Relaxed surfaces of LaOI (I4/mmm)

Miller indices refer to the conventional cell with roughly a = 4.2 Å, c = 20.9 Å. A slab's termination, or an adsorbate's site, needn't be the most stable one. Unless it was free, the lattice is the bulk crystal's, which may come from another functional.

A (001) slab (2 I, 2 La and 2 O atoms), relaxed in r2SCAN:
6
Lattice="4.1596 0 0 0 4.1596 0 0 0 21.8261" pbc="T T F"
I 0 0 7.82
La 2.08 2.08 9.725
O 2.08 0 10.913
O 0 2.08 10.913
La 0 0 12.101
I 2.08 2.08 14.006
